Relaxed point defects in SbAs3In4 (P21/m)

Each is one defect in a periodic cell, named by the atoms that it adds and removes. Nearby atoms may have rearranged, and its site needn't be the most stable one. Unless it was free, the lattice is the bulk crystal's, which may come from another functional.

One In vacancy (As18In23Sb6, charge +1), loosely relaxed in r2SCAN+rVV10:
47
Lattice="7.2755 0 7.5444 7.1074 -8.7788 0.0034 6.9393 8.7788 -7.5377" pbc="T T T"
As 8.636 6.597 -6.544
In 13.107 2.329 -5.989
In 6.098 6.483 -5.779
In 9.75 4.515 -5.352
As 12.261 0.022 -4.859
As 12.31 4.472 -4.689
As 8.117 -0.058 -3.26
As 8.839 -4.421 -2.788
As 8.917 4.28 -2.77
As 15.821 0 -2.732
In 12.33 0.138 -2.274
In 11.423 -4.504 -2.167
In 4.228 0.081 -2.217
In 18.396 0.126 -2.054
In 11.487 4.333 -2.137
In 15.019 2.365 -1.759
In 7.83 2.094 -1.693
In 15.096 -2.333 -1.581
In 7.866 -2.189 -1.648
As 5.261 2.172 -0.934
Sb 12.427 6.631 -0.905
Sb 5.156 -2.193 -0.802
Sb 12.32 -2.201 -0.804
As 12.505 2.27 -0.841
Sb 16.267 2.182 0.818
Sb 8.912 -6.389 0.91
As 16.111 -2.465 0.93
As 8.783 -1.606 0.91
Sb 8.824 1.469 0.961
In 6.083 2.1 1.657
In 13.58 2.179 1.712
In 13.607 -2.272 1.807
In 6.296 -2.021 1.84
In 9.809 -3.913 2.1
In 16.973 -0.253 2.144
In 2.554 -0.026 2.217
In 9.792 4.056 2.186
As 12.373 -4.383 2.742
As 12.38 4.261 2.808
As 5.081 0.027 2.902
As 13.193 -0.03 3.178
As 9.053 -0.004 4.392
As 9.088 -4.235 4.691
In 11.654 -4.477 5.328
In 15.233 -6.747 5.765
In 8.229 -2.017 5.889
As 12.653 -6.581 6.514

One In vacancy (As18In23Sb6, charge +3), loosely relaxed in r2SCAN+rVV10:
47
Lattice="7.2755 0 7.5444 7.1074 -8.7788 0.0034 6.9393 8.7788 -7.5377" pbc="T T T"
As 8.686 6.609 -6.718
In 13.14 2.231 -5.978
In 6.207 6.452 -5.788
In 9.743 4.521 -5.49
As 12.25 -0.049 -4.867
As 12.252 4.343 -4.69
As 5.262 4.255 -4.588
As 8.117 0.002 -3.258
As 8.873 4.476 -2.893
As 15.807 0.031 -2.85
As 8.878 -4.279 -2.714
In 12.251 0.158 -2.293
In 4.325 0.142 -2.189
In 7.535 2.367 -2.218
In 11.423 4.364 -2.156
In 18.373 0.146 -2.116
In 11.435 -4.433 -1.982
In 14.995 2.371 -1.866
In 14.959 -2.207 -1.672
In 7.786 -2.092 -1.579
As 12.482 2.31 -0.901
Sb 12.325 6.653 -0.871
Sb 5.072 -2.179 -0.785
As 5.339 2.194 -0.813
Sb 12.258 -2.089 -0.688
Sb 16.198 2.2 0.733
Sb 8.924 -6.478 0.796
As 16.039 -2.316 0.855
As 8.741 -1.887 0.988
In 13.496 2.128 1.611
In 6.442 1.899 1.725
In 13.59 -2.351 1.886
In 6.242 -2.191 1.876
Sb 9.2 0.634 1.889
In 9.932 -4.134 2.03
In 2.617 -0.06 2.114
In 16.963 -0.147 2.095
In 10.032 4.712 2.387
As 12.498 -4.566 2.757
As 5.122 -0.058 2.88
As 13.217 -0.044 3.183
As 9.066 0.141 4.545
As 9.075 -4.259 4.57
In 11.613 -4.437 5.306
In 15.057 -6.549 5.718
In 8.083 -2.118 5.745
As 12.529 -6.552 6.552

One In vacancy (As18In23Sb6, charge -1, atomic moments summing to 1.1 μB), loosely relaxed in r2SCAN+rVV10:
47
Lattice="7.2755 0 7.5444 7.1074 -8.7788 0.0034 6.9393 8.7788 -7.5377" pbc="T T T"
As 8.631 6.577 -6.53
In 13.084 2.229 -5.947
In 6.083 6.576 -5.733
In 9.753 4.504 -5.35
As 12.211 0.036 -4.689
As 12.316 4.438 -4.692
As 8.323 -0.037 -3.154
As 8.867 -4.431 -2.802
As 15.957 -0.008 -2.784
As 8.947 4.337 -2.77
In 4.276 0.079 -2.252
In 11.43 -4.486 -2.109
In 11.281 0.148 -2.126
In 18.508 0.123 -2.121
In 11.515 4.323 -2.105
In 14.947 2.232 -1.828
In 7.948 -2.233 -1.591
In 15.106 -2.246 -1.63
In 7.911 2.151 -1.64
As 5.31 2.164 -0.959
Sb 12.371 -2.145 -0.856
As 12.459 2.183 -0.887
Sb 12.472 6.638 -0.896
Sb 5.194 -2.212 -0.849
Sb 16.158 2.229 0.795
Sb 8.893 -6.51 0.909
As 16.027 -2.367 0.927
As 8.907 -1.82 0.927
Sb 8.919 1.707 1.013
In 6.159 2.158 1.628
In 13.461 2.226 1.684
In 13.509 -2.213 1.803
In 6.396 -2.107 1.781
In 9.783 -4.069 2.073
In 16.983 -0.173 2.059
In 9.796 4.203 2.142
In 2.679 -0.082 2.169
As 12.353 -4.386 2.75
As 5.215 0.003 2.832
As 12.374 4.341 2.836
As 13.278 0.028 3.212
As 9.077 -0.035 4.407
As 9.036 -4.324 4.68
In 11.61 -4.494 5.333
In 15.255 -6.751 5.748
In 8.278 -2.064 5.897
As 12.68 -6.577 6.519

One In vacancy (As18In23Sb6, charge -3), relaxed in r2SCAN+rVV10:
47
Lattice="7.2755 0 7.5444 7.1074 -8.7788 0.0034 6.9393 8.7788 -7.5377" pbc="T T T"
As 8.753 6.594 -6.566
In 13.196 2.214 -5.919
In 6.194 6.601 -5.798
In 9.587 4.341 -5.428
As 12.215 0.024 -4.779
As 12.194 4.374 -4.771
As 8.982 -4.407 -2.8
As 8.908 -0.039 -2.826
As 8.924 4.388 -2.82
As 15.913 0.243 -2.614
In 11.568 -4.494 -2.197
In 4.444 0.118 -2.204
In 11.512 0.121 -2.18
In 11.523 4.253 -2.174
In 18.498 0.098 -2.106
In 7.869 2.18 -1.812
In 15.256 -2.119 -1.703
In 8.015 -2.23 -1.629
Sb 5.282 -2.219 -0.885
Sb 12.506 -2.188 -0.948
As 5.373 2.191 -0.91
Sb 12.501 6.579 -0.949
As 11.675 2.179 -0.627
Sb 16.079 2.187 0.516
Sb 9.02 2.21 0.819
Sb 8.997 -6.601 0.931
As 8.817 -2.206 0.996
As 15.99 -2.18 0.966
In 13.404 2.199 1.392
In 13.448 -2.186 1.769
In 6.279 -2.15 1.823
In 6.314 2.238 1.759
In 16.897 0.031 2.105
In 9.877 -0.109 2.155
In 9.917 4.512 2.153
In 9.732 -4.275 2.369
In 2.658 -0.141 2.396
As 12.467 0.062 2.747
As 12.362 -4.333 2.827
As 12.496 4.352 2.754
As 5.278 0.031 2.858
As 9.141 -0.029 4.741
As 8.929 -4.662 4.886
In 11.521 -4.507 5.389
In 15.221 -6.615 5.797
In 8.32 -2.309 5.859
As 12.686 -6.579 6.559

One In vacancy (As18In23Sb6, charge +2, atomic moments summing to 0.5 μB), loosely relaxed in r2SCAN+rVV10:
47
Lattice="7.2755 0 7.5444 7.1074 -8.7788 0.0034 6.9393 8.7788 -7.5377" pbc="T T T"
As 8.639 6.554 -6.725
In 13.127 2.222 -5.967
In 6.152 6.409 -5.803
In 9.77 4.5 -5.493
As 12.265 -0.07 -4.848
As 12.294 4.385 -4.714
As 8.119 0.011 -3.236
As 8.918 4.497 -2.887
As 8.872 -4.239 -2.773
As 15.804 0.033 -2.783
In 12.36 0.141 -2.268
In 4.313 0.174 -2.26
In 7.539 2.406 -2.232
In 11.477 4.352 -2.173
In 11.418 -4.384 -2.054
In 18.396 0.193 -2.142
In 15.011 2.402 -1.792
In 7.818 -2.103 -1.554
In 15.063 -2.227 -1.524
As 5.315 2.233 -0.866
As 12.487 2.305 -0.863
Sb 12.322 6.682 -0.896
Sb 5.081 -2.118 -0.8
Sb 12.311 -2.11 -0.68
Sb 16.262 2.125 0.773
Sb 8.925 -6.557 0.855
As 16.138 -2.514 0.956
As 8.845 -1.875 0.966
In 6.248 2.014 1.727
In 13.566 2.152 1.655
In 6.343 -2.147 1.842
In 13.653 -2.399 1.889
Sb 9.022 1.142 1.861
In 9.843 -4.139 2.009
In 16.979 -0.279 2.133
In 2.557 -0.159 2.169
In 9.864 4.027 2.23
As 12.386 -4.506 2.775
As 5.089 -0.067 2.841
As 12.454 4.228 2.901
As 13.252 -0.069 3.155
As 9.047 0.28 4.466
As 9.048 -4.23 4.587
In 11.582 -4.401 5.344
In 8.075 -2.042 5.702
In 15.115 -6.453 5.775
As 12.561 -6.518 6.548

One In vacancy (As18In23Sb6, charge -2, atomic moments summing to 0.5 μB), relaxed in r2SCAN+rVV10:
47
Lattice="7.2755 0 7.5444 7.1074 -8.7788 0.0034 6.9393 8.7788 -7.5377" pbc="T T T"
As 8.669 6.589 -6.539
In 13.132 2.268 -5.926
In 6.134 6.604 -5.741
In 9.704 4.485 -5.345
As 12.281 4.48 -4.753
As 12.285 0.056 -4.712
As 8.892 -4.472 -2.774
As 8.906 -0.076 -2.83
As 15.977 -0.043 -2.776
As 8.922 4.316 -2.752
In 11.488 -4.536 -2.184
In 11.509 4.287 -2.17
In 11.458 0.081 -2.117
In 18.536 0.106 -2.12
In 14.978 2.194 -1.801
In 7.92 2.088 -1.658
In 15.107 -2.265 -1.589
In 8.082 -2.27 -1.515
As 5.323 2.094 -1.003
Sb 5.296 -2.134 -0.944
As 12.477 2.194 -0.935
Sb 12.417 6.586 -0.881
Sb 12.386 -2.246 -0.845
Sb 8.933 -6.481 0.921
Sb 16.072 2.189 0.879
As 16.011 -2.279 0.983
As 8.943 -1.835 1.004
Sb 8.927 1.816 1.038
In 6.173 2.206 1.619
In 6.406 -2.068 1.745
In 13.368 2.124 1.729
In 13.493 -2.052 1.889
In 9.821 -4.069 2.132
In 2.702 -0.064 2.168
In 17.01 -0.145 2.159
In 9.797 4.29 2.175
As 12.057 0.024 2.536
As 12.411 -4.33 2.758
As 5.238 0.04 2.826
As 12.399 4.367 2.773
As 8.98 -0.062 4.477
As 9.08 -4.358 4.738
In 11.559 0.079 5.138
In 11.671 -4.46 5.348
In 15.209 -6.764 5.778
In 8.218 -2.115 5.91
As 12.647 -6.576 6.562

One Sb vacancy (As18In24Sb5, charge +1), relaxed in r2SCAN+rVV10:
47
Lattice="7.2755 0 7.5444 7.1074 -8.7788 0.0034 6.9393 8.7788 -7.5377" pbc="T T T"
As 8.712 6.706 -6.607
In 13.712 2.272 -5.87
In 6.209 6.644 -5.697
In 9.773 4.562 -5.413
As 12.384 0.14 -4.752
As 12.347 4.339 -4.726
As 8.955 -0.072 -2.853
As 8.921 -4.394 -2.803
As 8.944 4.406 -2.85
As 15.983 0.022 -2.707
In 11.504 -4.506 -2.159
In 4.395 0.101 -2.161
In 11.513 0.103 -2.19
In 11.496 4.299 -2.161
In 18.58 0.143 -2.134
In 7.965 2.155 -1.863
In 14.885 2.175 -1.675
In 15.108 -2.253 -1.608
In 7.98 -2.209 -1.618
As 5.445 2.182 -1.012
Sb 5.249 -2.215 -0.878
Sb 12.378 -2.208 -0.873
As 12.364 2.19 -0.869
Sb 12.325 6.601 -0.822
Sb 8.968 2.143 0.848
Sb 16.056 2.24 0.931
As 8.794 -2.299 0.996
As 15.963 -2.202 0.988
In 6.239 2.216 1.581
In 13.338 2.199 1.701
In 13.399 -2.26 1.811
In 6.244 -2.13 1.828
In 9.885 -0.193 2.15
In 17.072 -0.083 2.118
In 9.907 4.454 2.135
In 9.534 -4.542 2.216
In 2.506 0.144 2.225
As 12.213 -4.475 2.73
As 12.432 -0.023 2.82
As 5.162 0.115 2.765
As 12.455 4.418 2.824
As 9.091 -0.044 4.74
As 9.038 -4.44 4.834
In 14.978 -6.608 5.346
In 11.646 -4.528 5.371
In 8.096 -2.194 5.921
As 12.741 -6.576 6.68

One Sb vacancy (As18In24Sb5, charge +3), relaxed in r2SCAN+rVV10:
47
Lattice="7.2755 0 7.5444 7.1074 -8.7788 0.0034 6.9393 8.7788 -7.5377" pbc="T T T"
As 8.673 6.685 -6.716
In 12.419 2.26 -5.898
In 6.205 6.645 -5.734
In 9.643 4.611 -5.381
As 5.231 4.43 -4.681
As 12.254 0.009 -4.63
As 12.228 4.51 -4.64
As 8.946 -4.414 -2.839
As 8.862 -0.06 -2.823
As 16.008 -0.042 -2.807
As 8.83 4.362 -2.84
In 4.376 0.088 -2.155
In 11.513 -4.471 -2.128
In 11.39 0.087 -2.06
In 11.357 4.249 -2.087
In 18.529 0.065 -2.046
In 7.812 2.141 -1.861
In 7.894 -2.264 -1.753
In 14.915 2.149 -1.784
In 15.055 -2.244 -1.635
As 5.331 2.18 -0.945
As 12.416 2.181 -0.882
Sb 5.243 -2.192 -0.799
Sb 12.362 -2.197 -0.791
Sb 12.334 6.532 -0.813
As 8.928 -2.204 0.843
Sb 9.006 2.207 0.78
Sb 16.141 2.228 0.847
As 16.029 -2.224 0.915
In 6.273 2.222 1.565
In 13.393 2.233 1.691
In 13.545 -2.177 1.842
In 6.455 -2.145 1.809
In 9.952 -0.081 2.084
In 9.965 4.469 2.118
In 16.963 -0.154 2.178
In 10.085 -3.96 2.308
In 2.976 -0.419 2.316
As 12.488 0.023 2.844
As 12.569 -4.404 2.924
As 5.465 0.056 2.917
As 9.061 -4.443 4.696
As 9.096 -0.072 4.667
In 15.033 -6.632 5.301
In 11.589 -4.481 5.479
In 8.042 -2.232 5.758
As 12.727 -6.598 6.556

One Sb vacancy (As18In24Sb5, charge -1), relaxed in r2SCAN+rVV10:
47
Lattice="7.2755 0 7.5444 7.1074 -8.7788 0.0034 6.9393 8.7788 -7.5377" pbc="T T T"
As 8.757 6.958 -6.544
In 13.484 2.506 -5.922
In 6.225 6.797 -5.685
In 9.631 4.745 -5.37
As 12.295 0.264 -4.782
As 5.208 4.498 -4.705
As 12.159 4.503 -4.705
As 16.016 -0.029 -2.89
As 8.907 -4.483 -2.783
As 8.894 -0.102 -2.789
As 8.88 4.371 -2.793
In 4.414 0.055 -2.152
In 11.471 0.113 -2.212
In 11.51 -4.548 -2.143
In 18.537 0.064 -2.113
In 11.449 4.283 -2.136
In 7.882 2.132 -1.786
In 15.015 2.089 -1.68
In 15.143 -2.202 -1.603
In 8.021 -2.29 -1.523
Sb 5.263 -2.272 -0.852
Sb 12.395 -2.195 -0.919
As 5.373 2.139 -0.898
As 12.449 2.169 -0.932
Sb 12.387 6.559 -0.807
Sb 9.072 2.142 0.856
As 8.91 -2.531 1.032
As 15.912 -2.182 1.029
Sb 16.035 2.319 0.981
In 6.37 2.297 1.689
In 13.293 2.253 1.659
In 13.342 -2.255 1.796
In 6.401 -2.149 1.86
In 2.951 0.593 2.017
In 9.332 -5.153 2.079
In 9.855 -0.302 2.133
In 16.981 -0.045 2.169
In 9.917 4.501 2.18
As 12.092 -4.465 2.622
As 12.408 0.008 2.799
As 5.53 0.111 2.908
As 9.017 -4.504 4.735
As 9.114 -0.131 4.749
In 14.874 -6.731 5.259
In 11.612 -4.524 5.262
In 8.183 -2.285 6.001
As 12.643 -6.576 6.623

One As vacancy (As17In24Sb6, charge +1), relaxed in r2SCAN+rVV10:
47
Lattice="7.2755 0 7.5444 7.1074 -8.7788 0.0034 6.9393 8.7788 -7.5377" pbc="T T T"
As 8.729 6.566 -6.595
In 6.203 6.617 -5.771
In 9.684 4.47 -5.361
In 13.322 2.225 -5.308
As 12.242 -0.027 -4.614
As 12.246 4.479 -4.622
As 8.845 -0.038 -2.822
As 16.175 0.086 -2.779
As 8.874 4.438 -2.805
In 11.4 -4.493 -2.154
In 4.329 -0.032 -2.128
In 11.409 4.447 -2.053
In 11.365 0.136 -2.047
In 7.832 2.198 -1.875
In 14.934 2.19 -1.775
In 7.943 -2.246 -1.662
In 15.14 -2.102 -1.652
As 5.315 2.143 -1.034
Sb 5.23 -2.442 -0.857
Sb 12.395 -2.192 -0.866
As 12.404 2.27 -0.908
Sb 12.431 6.82 -0.905
Sb 8.787 -6.585 0.809
Sb 9.006 2.193 0.774
As 8.931 -2.211 0.911
As 16.01 -2.16 0.942
Sb 15.981 2.204 0.909
In 6.276 2.223 1.481
In 13.257 2.224 1.696
In 6.419 -2.195 1.767
In 13.492 -2.159 1.795
In 9.87 -4.323 2.147
In 2.735 -0.089 2.129
In 9.85 -0.097 2.145
In 9.831 4.481 2.138
In 16.965 -0.072 2.169
As 12.459 -4.425 2.709
As 5.332 0.056 2.651
As 12.402 -0.013 2.843
As 12.39 4.445 2.82
As 16.092 -4.453 4.707
As 9.019 -0.013 4.714
As 9.236 -4.485 4.766
In 11.898 -8.306 5.255
In 11.908 -4.932 5.296
In 14.873 -6.638 5.688
In 8.227 -2.281 5.87

One As vacancy (As17In24Sb6, charge +3), loosely relaxed in r2SCAN+rVV10:
47
Lattice="7.2755 0 7.5444 7.1074 -8.7788 0.0034 6.9393 8.7788 -7.5377" pbc="T T T"
As 8.668 6.502 -6.664
In 13.174 2.223 -5.897
In 6.141 6.523 -5.757
In 9.758 4.45 -5.442
In 9.04 8.663 -5.349
As 12.331 0 -4.697
As 12.269 4.357 -4.608
As 8.925 -0.037 -2.854
As 8.819 4.387 -2.913
As 15.879 0.005 -2.751
In 11.419 -4.457 -2.142
In 4.351 0.121 -2.144
In 11.473 0.104 -2.135
In 11.3 4.312 -2.042
In 7.826 2.155 -1.918
In 14.837 2.292 -1.836
In 7.955 -2.231 -1.746
In 15 -2.28 -1.625
In 18.155 0.21 -1.51
As 5.343 2.229 -0.941
As 12.364 2.224 -0.88
Sb 12.327 6.619 -0.876
Sb 12.292 -2.2 -0.77
Sb 5.292 -2.109 -0.733
Sb 9.126 2.17 0.705
Sb 8.996 -6.528 0.812
As 9.199 -2.263 0.767
Sb 16.13 2.155 0.776
As 16.027 -2.212 0.912
In 6.464 2.653 1.461
In 6.739 -2.643 1.665
In 13.405 2.186 1.654
In 13.54 -2.144 1.854
In 9.911 -0.123 2.13
In 9.944 4.466 2.108
In 10.046 -4.323 2.189
In 17.03 -0.134 2.16
As 12.464 0.031 2.853
As 12.476 4.343 2.862
As 12.541 -4.321 3.026
As 16.159 -4.411 4.658
As 9.044 -4.34 4.696
As 9.083 -0.019 4.67
In 11.523 -4.409 5.594
In 15.16 -6.613 5.667
In 8.099 -2.148 5.842
As 12.663 -6.523 6.605

One As vacancy (As17In24Sb6, charge -1), loosely relaxed in r2SCAN+rVV10:
47
Lattice="7.2755 0 7.5444 7.1074 -8.7788 0.0034 6.9393 8.7788 -7.5377" pbc="T T T"
As 8.743 6.594 -6.624
In 6.21 6.657 -5.82
In 13.422 2.273 -5.355
In 9.673 4.484 -5.354
As 12.263 0.02 -4.641
As 12.249 4.499 -4.631
As 8.959 -4.53 -2.823
As 8.857 -0.072 -2.813
As 16.117 0.067 -2.761
As 8.891 4.411 -2.774
In 11.52 -4.529 -2.198
In 4.466 -0.125 -2.146
In 11.393 0.101 -2.073
In 11.442 4.523 -2.05
In 14.801 2.168 -1.883
In 7.913 2.158 -1.757
In 8.045 -2.359 -1.667
In 15.129 -2.128 -1.641
As 5.369 2.099 -1.007
Sb 5.305 -2.567 -0.916
As 12.332 2.278 -0.896
Sb 12.36 6.97 -0.913
Sb 12.41 -2.223 -0.847
Sb 8.838 -6.575 0.671
Sb 16.144 2.223 0.759
As 8.88 -2.185 0.939
Sb 8.953 2.192 0.91
As 16.006 -2.192 0.965
In 6.196 2.247 1.575
In 13.424 2.216 1.628
In 6.34 -2.133 1.738
In 13.48 -2.239 1.836
In 9.836 -4.341 2.121
In 2.697 -0.03 2.143
In 9.93 -0.13 2.178
In 16.967 -0.063 2.16
In 9.923 4.493 2.174
As 12.504 0.007 2.81
As 5.271 0.078 2.756
As 12.507 4.428 2.772
As 12.379 -4.431 2.884
As 8.925 -4.418 4.666
As 9.204 -0.057 4.737
In 11.818 -7.993 5.363
In 14.732 -6.738 5.472
In 11.449 -5.054 5.487
In 8.147 -2.179 5.84

One As vacancy (As17In24Sb6, charge -3), loosely relaxed in r2SCAN+rVV10:
47
Lattice="7.2755 0 7.5444 7.1074 -8.7788 0.0034 6.9393 8.7788 -7.5377" pbc="T T T"
In 12.867 2.202 -6.496
As 8.703 6.59 -6.522
In 6.14 6.656 -5.756
In 9.765 4.489 -5.325
As 12.358 0.126 -4.69
As 12.354 4.322 -4.708
As 8.953 -4.517 -2.788
As 8.894 -0.087 -2.794
As 16.181 0.091 -2.675
As 8.95 4.416 -2.74
In 11.512 -4.563 -2.152
In 11.464 0.116 -2.151
In 4.505 -0.126 -2.107
In 11.552 4.548 -2.144
In 14.793 2.183 -1.9
In 7.973 2.156 -1.738
In 8.06 -2.341 -1.606
In 15.159 -2.132 -1.623
As 5.429 2.086 -0.989
Sb 5.3 -2.577 -0.899
Sb 12.415 -2.218 -0.865
As 12.332 2.286 -0.897
Sb 12.335 7.004 -0.882
Sb 8.945 -6.589 0.674
Sb 16.165 2.224 0.793
As 8.816 -2.181 1.008
As 16 -2.192 0.993
Sb 8.94 2.178 0.965
In 6.174 2.228 1.622
In 13.429 2.202 1.607
In 6.252 -2.179 1.804
In 13.461 -2.244 1.827
In 9.749 -4.369 2.156
In 9.927 -0.152 2.216
In 17.062 -0.082 2.172
In 2.653 0.001 2.21
In 9.914 4.49 2.2
As 12.507 0.002 2.829
As 5.262 0.063 2.806
As 12.491 4.383 2.807
As 12.345 -4.411 2.859
As 8.863 -4.353 4.703
As 9.251 -0.068 4.786
In 11.9 -7.865 5.438
In 11.371 -5.007 5.462
In 14.809 -6.759 5.556
In 8.139 -2.135 5.95

One As vacancy (As17In24Sb6, charge -2, atomic moments summing to 0.5 μB), loosely relaxed in r2SCAN+rVV10:
47
Lattice="7.2755 0 7.5444 7.1074 -8.7788 0.0034 6.9393 8.7788 -7.5377" pbc="T T T"
As 8.703 6.597 -6.543
In 13.028 2.232 -6.118
In 6.142 6.636 -5.797
In 9.726 4.502 -5.32
As 12.295 0.064 -4.676
As 12.312 4.405 -4.672
As 8.933 -4.508 -2.813
As 8.86 -0.062 -2.799
As 16.235 0.096 -2.665
As 8.924 4.42 -2.744
In 11.499 -4.515 -2.186
In 4.492 -0.102 -2.14
In 11.414 0.131 -2.117
In 11.504 4.509 -2.1
In 14.816 2.164 -1.893
In 7.914 2.175 -1.747
In 8.036 -2.334 -1.632
In 15.174 -2.107 -1.627
As 5.367 2.123 -0.995
Sb 5.291 -2.538 -0.897
Sb 12.431 -2.196 -0.885
As 12.355 2.277 -0.9
Sb 12.364 6.964 -0.919
Sb 8.879 -6.595 0.69
Sb 16.167 2.232 0.792
Sb 8.921 2.174 0.936
As 8.844 -2.198 0.976
As 15.988 -2.204 0.986
In 6.166 2.25 1.603
In 13.44 2.202 1.618
In 13.452 -2.257 1.818
In 6.291 -2.149 1.777
In 9.773 -4.362 2.168
In 9.935 -0.151 2.172
In 17 -0.086 2.171
In 2.639 -0.02 2.225
In 9.902 4.475 2.176
As 12.509 0.001 2.806
As 5.249 0.077 2.763
As 12.479 4.386 2.781
As 12.347 -4.421 2.894
As 8.928 -4.395 4.721
As 9.242 -0.096 4.739
In 12.009 -7.924 5.394
In 14.85 -6.774 5.517
In 11.431 -5.027 5.545
In 8.164 -2.171 5.916

One interstitial In atom (As18In25Sb6, charge +1), relaxed in r2SCAN+rVV10:
49
Lattice="7.2755 0 7.5444 7.1074 -8.7788 0.0034 6.9393 8.7788 -7.5377" pbc="T T T"
As 8.713 6.604 -6.621
In 13.189 2.232 -5.897
In 6.232 6.648 -5.686
In 9.825 4.563 -5.427
As 12.312 0.061 -4.651
As 12.355 4.426 -4.688
As 5.103 4.497 -4.646
As 8.854 -0.064 -2.881
As 8.954 4.272 -2.888
As 15.896 -0.041 -2.836
In 11.339 -4.566 -2.101
In 4.345 0.078 -2.13
In 11.375 0.098 -2.109
In 18.456 0.078 -2.105
In 11.486 4.312 -2.146
In 14.959 2.333 -1.943
In 15.003 -2.406 -1.79
In 7.822 2.124 -1.848
In 7.975 -2.233 -1.635
As 5.341 2.168 -0.913
As 12.464 2.208 -0.89
Sb 12.288 -2.282 -0.79
Sb 5.272 -2.205 -0.806
Sb 12.341 6.594 -0.793
In 14.233 -0.003 0.003
Sb 8.953 -6.573 0.811
Sb 8.985 2.181 0.803
Sb 16.15 2.283 0.801
As 8.937 -2.163 0.919
As 15.976 -2.212 0.904
In 6.285 2.135 1.664
In 6.434 -2.144 1.844
In 13.432 2.397 1.795
In 13.475 -2.332 1.953
In 9.917 -4.293 2.084
In 2.768 -0.082 2.13
In 9.979 -0.079 2.118
In 17.067 -0.1 2.12
In 9.845 4.463 2.16
As 12.539 0.038 2.849
As 12.432 -4.508 2.906
As 5.308 -0.001 2.879
As 9.068 -4.271 4.645
As 16.085 -4.428 4.704
As 9.079 -0.004 4.67
In 11.583 -4.486 5.467
In 15.064 -6.637 5.707
In 8.103 -2.138 5.885
As 12.561 -6.618 6.632

One interstitial In atom (As18In25Sb6, charge +3), loosely relaxed in r2SCAN+rVV10:
49
Lattice="7.2755 0 7.5444 7.1074 -8.7788 0.0034 6.9393 8.7788 -7.5377" pbc="T T T"
In 10.608 4.686 -6.496
As 8.585 6.564 -6.526
In 13.348 2.24 -5.868
In 5.806 6.794 -5.837
In 7.866 4.479 -4.91
As 12.505 4.49 -4.705
As 12.222 0.196 -4.622
As 5.086 4.475 -4.63
As 8.898 -4.494 -2.797
As 8.791 -0.092 -2.817
As 15.995 -0.047 -2.747
As 8.728 4.296 -2.503
In 11.346 4.25 -2.329
In 11.317 0.022 -2.055
In 18.544 0.104 -2.07
In 11.427 -4.55 -2.026
In 4.22 0.026 -2.029
In 14.92 2.166 -1.861
In 7.704 1.992 -1.668
In 8.016 -2.33 -1.62
In 15.014 -2.164 -1.538
As 12.391 2.192 -1.069
Sb 12.324 6.492 -0.968
Sb 5.268 -2.275 -0.782
Sb 12.315 -2.221 -0.761
As 5.206 2.1 -0.803
Sb 9.085 -6.613 0.808
Sb 16.064 2.413 0.821
As 9.017 -2.144 0.898
Sb 8.932 2.199 0.928
As 16.032 -2.025 0.978
In 12.976 2.275 1.508
In 6.217 2.226 1.747
In 6.573 -1.999 1.879
In 13.52 -2.034 1.869
In 9.914 -4.276 2.125
In 2.733 -0.126 2.23
In 9.962 -0.075 2.188
In 16.951 0.114 2.198
In 9.708 4.571 2.174
As 12.48 -4.29 2.788
As 5.292 0.04 2.889
As 12.49 0.132 2.949
As 9.099 -4.455 4.688
As 8.999 -0.146 4.717
In 11.694 -4.553 5.287
In 15.124 -6.713 5.74
In 8.115 -2.339 5.897
As 12.639 -6.595 6.651

One interstitial In atom (As18In25Sb6, charge -1), loosely relaxed in r2SCAN+rVV10:
49
Lattice="7.2755 0 7.5444 7.1074 -8.7788 0.0034 6.9393 8.7788 -7.5377" pbc="T T T"
As 8.715 6.514 -6.732
In 13.138 2.103 -5.949
In 6.191 6.539 -5.893
In 9.58 4.28 -5.495
As 12.275 -0.088 -4.752
As 12.151 4.194 -4.767
In 10.764 6.575 -3.837
As 15.941 0.033 -2.98
As 8.846 -0.038 -2.874
As 8.803 4.399 -2.86
In 18.509 0.408 -2.296
In 11.408 -4.446 -2.247
In 11.397 0.095 -2.19
In 11.378 4.103 -2.125
In 4.416 0.01 -2.02
In 14.944 2.204 -1.899
In 14.855 -2.147 -1.759
In 7.81 2.167 -1.849
In 7.949 -2.19 -1.559
As 5.298 2.261 -0.999
Sb 12.256 6.659 -1.022
As 12.482 2.109 -0.916
Sb 12.159 -2.189 -0.767
Sb 5.337 -2.157 -0.485
Sb 8.884 -6.449 0.759
As 9.379 -2.21 0.75
As 16.012 -2.209 0.782
Sb 15.981 2.023 0.77
Sb 8.965 2.131 0.814
In 6.23 2.298 1.571
In 13.322 2.125 1.698
In 13.543 -2.165 1.784
In 2.681 -0.01 1.896
In 9.852 4.471 2.03
In 16.994 -0.198 2.119
In 10.002 -4.315 2.183
In 9.949 -0.102 2.184
In 6.93 -2.267 2.427
As 5.272 0.094 2.654
As 12.411 4.373 2.737
As 12.548 -4.343 2.9
As 12.49 -0.036 2.931
As 16.131 -4.301 4.609
As 9.136 -4.356 4.732
As 9.142 0.02 4.74
In 11.695 -4.265 5.48
In 15.157 -6.519 5.609
In 8.015 -2.161 5.704
As 12.676 -6.469 6.541
